Relaxed surfaces of Pt2P2S2ClH (Pc)

Miller indices refer to the conventional cell with roughly a = 11.0 Å, b = 5.6 Å, c = 5.7 Å, beta = 110.9°. A slab's termination, or an adsorbate's site, needn't be the most stable one. Unless it was free, the lattice is the bulk crystal's, which may come from another functional.

A (100) slab (4 Cl, 4 H, 8 P, 8 Pt and 8 S atoms), relaxed in r2SCAN with the first 14 atoms held:
32
Lattice="5.5914 0 0 0 5.6565 0 0 0 31.935" pbc="T T F"
Pt 1.366 0.882 12.075
Pt 4.225 3.711 12.075
P 4.85 1.584 12.536
P 0.742 4.412 12.536
Cl 4.405 1.253 14.512
Cl 1.186 4.081 14.512
S 2.027 1.152 17.423
S 3.564 3.98 17.423
Pt 4.212 1.798 18.022
Pt 1.379 4.626 18.022
P 0.737 2.497 18.455
P 4.855 5.325 18.455
H 1.059 2.212 19.809
H 4.533 5.04 19.809
S 3.561 1.441 7.132
S 2.03 4.269 7.132
Pt 1.38 2.09 7.727
Pt 4.211 4.918 7.727
P 4.855 2.789 8.15
P 0.736 5.617 8.15
H 4.536 2.506 9.506
H 1.055 5.334 9.506
S 3.575 0.252 11.477
S 2.016 3.08 11.477
S 3.574 2.795 21.797
S 2.017 5.623 21.797
Pt 4.225 0.599 22.403
Pt 1.366 3.427 22.403
P 0.744 1.299 22.855
P 4.847 4.127 22.855
Cl 1.2 0.955 24.83
Cl 4.391 3.783 24.83

A (100) slab (4 Cl, 4 H, 8 P, 8 Pt and 8 S atoms), relaxed in r2SCAN with the first 16 atoms held:
32
Lattice="5.5914 0 0 0 5.6565 0 0 0 32.8685" pbc="T T F"
S 2.027 1.152 13.06
S 3.564 3.98 13.06
Pt 4.212 1.798 13.659
Pt 1.379 4.626 13.659
P 0.737 2.497 14.091
P 4.855 5.325 14.091
H 1.059 2.212 15.445
H 4.533 5.04 15.445
S 3.575 2.787 17.423
S 2.017 5.615 17.423
Pt 4.225 0.59 18.025
Pt 1.366 3.418 18.025
P 0.742 1.291 18.485
P 4.85 4.12 18.485
Cl 1.186 0.96 20.462
Cl 4.405 3.788 20.462
S 3.571 0.207 7.122
S 2.02 3.035 7.122
Pt 1.368 0.842 7.726
Pt 4.223 3.67 7.726
P 4.85 1.543 8.167
P 0.741 4.371 8.167
Cl 4.401 1.21 10.151
Cl 1.191 4.038 10.151
S 3.563 0.931 23.372
S 2.028 3.759 23.372
Pt 1.377 1.578 23.964
Pt 4.214 4.406 23.964
P 4.853 2.277 24.399
P 0.738 5.106 24.399
H 4.532 1.99 25.749
H 1.06 4.818 25.749

A (70-2) slab (14 Cl, 14 H, 28 P, 28 Pt and 28 S atoms), relaxed in r2SCAN with the first 48 atoms held:
112
Lattice="5.5914 0 0 0 39.2167 0 0 0 26.6902" pbc="T T F"
Cl 4.405 7.38 11.573
Cl 1.186 26.989 11.573
Pt 4.212 0.259 11.849
P 4.855 19.045 11.849
Pt 1.379 19.868 11.849
P 0.737 38.654 11.849
P 0.742 10.544 11.94
P 4.85 30.152 11.94
S 2.027 1.124 12.018
Pt 4.225 11.382 11.963
H 1.059 16.171 12.035
S 3.564 20.732 12.018
Pt 1.366 30.991 11.963
H 4.533 35.779 12.035
S 2.017 12.236 12.142
S 3.575 31.844 12.142
Cl 1.186 4.975 13.06
Cl 4.405 24.583 13.06
P 0.737 16.64 13.336
Pt 4.212 17.462 13.337
P 4.855 36.248 13.336
Pt 1.379 37.07 13.337
P 4.85 8.138 13.427
P 0.742 27.746 13.427
Pt 1.366 8.977 13.45
H 4.533 13.765 13.522
S 2.027 18.327 13.506
Pt 4.225 28.585 13.45
H 1.059 33.374 13.522
S 3.564 37.935 13.506
S 3.575 9.83 13.63
S 2.017 29.439 13.63
Cl 4.405 2.569 14.548
Cl 1.186 22.178 14.548
P 4.855 14.234 14.824
Pt 1.379 15.057 14.824
P 0.737 33.843 14.824
Pt 4.212 34.665 14.824
P 0.742 5.733 14.915
Pt 4.225 6.571 14.938
P 4.85 25.341 14.915
Pt 1.366 26.18 14.938
H 1.059 11.36 15.01
S 3.564 15.921 14.994
H 4.533 30.968 15.01
S 2.027 35.53 14.994
S 2.017 7.425 15.118
S 3.575 27.033 15.118
Cl 4.721 34.57 7.199
H 4.754 23.19 7.533
Cl 4.633 12.354 8.602
Cl 1.246 31.926 8.602
S 3.648 25.458 8.732
P 4.917 23.804 8.804
Pt 1.509 24.518 8.902
H 4.744 1.173 9.054
H 1.1 21.017 9.053
P 4.911 35.154 9.181
Pt 1.483 35.872 9.402
S 3.661 36.783 9.419
Cl 1.186 9.801 10.082
Cl 4.412 29.419 10.074
S 3.644 3.457 10.226
P 4.908 1.802 10.317
Pt 4.218 22.256 10.328
Pt 1.502 2.511 10.399
P 0.732 21.442 10.353
P 4.88 13.047 10.543
H 4.535 18.589 10.546
P 0.735 32.577 10.472
Pt 4.237 33.425 10.505
H 1.054 38.176 10.533
S 2.028 23.163 10.551
Pt 1.457 13.771 10.681
S 3.642 14.692 10.713
S 2.021 34.275 10.821
Cl 4.403 19.81 15.994
Cl 1.082 0.1 16.201
P 0.736 11.831 16.314
Pt 4.208 12.643 16.306
H 0.939 28.726 16.328
P 4.843 31.454 16.302
Pt 1.359 32.268 16.341
P 4.829 3.345 16.396
Pt 1.338 4.18 16.447
H 4.521 8.988 16.414
P 0.731 22.945 16.407
Pt 4.21 23.773 16.411
S 2.027 13.518 16.479
S 3.538 33.121 16.487
S 3.547 5.026 16.606
S 2.008 24.635 16.603
Cl 1.07 17.309 17.626
Pt 4.13 29.906 17.643
P 4.834 9.423 17.729
P 0.605 28.974 17.693
Pt 4.106 1.899 17.835
H 0.943 6.67 17.752
Pt 1.352 10.235 17.802
P 4.814 20.557 17.86
Pt 1.326 21.382 17.921
P 0.535 0.968 18.015
S 3.533 11.089 17.958
S 1.918 30.664 17.999
S 3.53 22.231 18.079
S 1.864 2.641 18.189
Pt 4.118 7.851 19.042
P 0.589 6.924 19.111
Pt 4.088 19.087 19.275
S 1.909 8.604 19.432
P 0.515 18.155 19.448
S 1.847 19.824 19.646
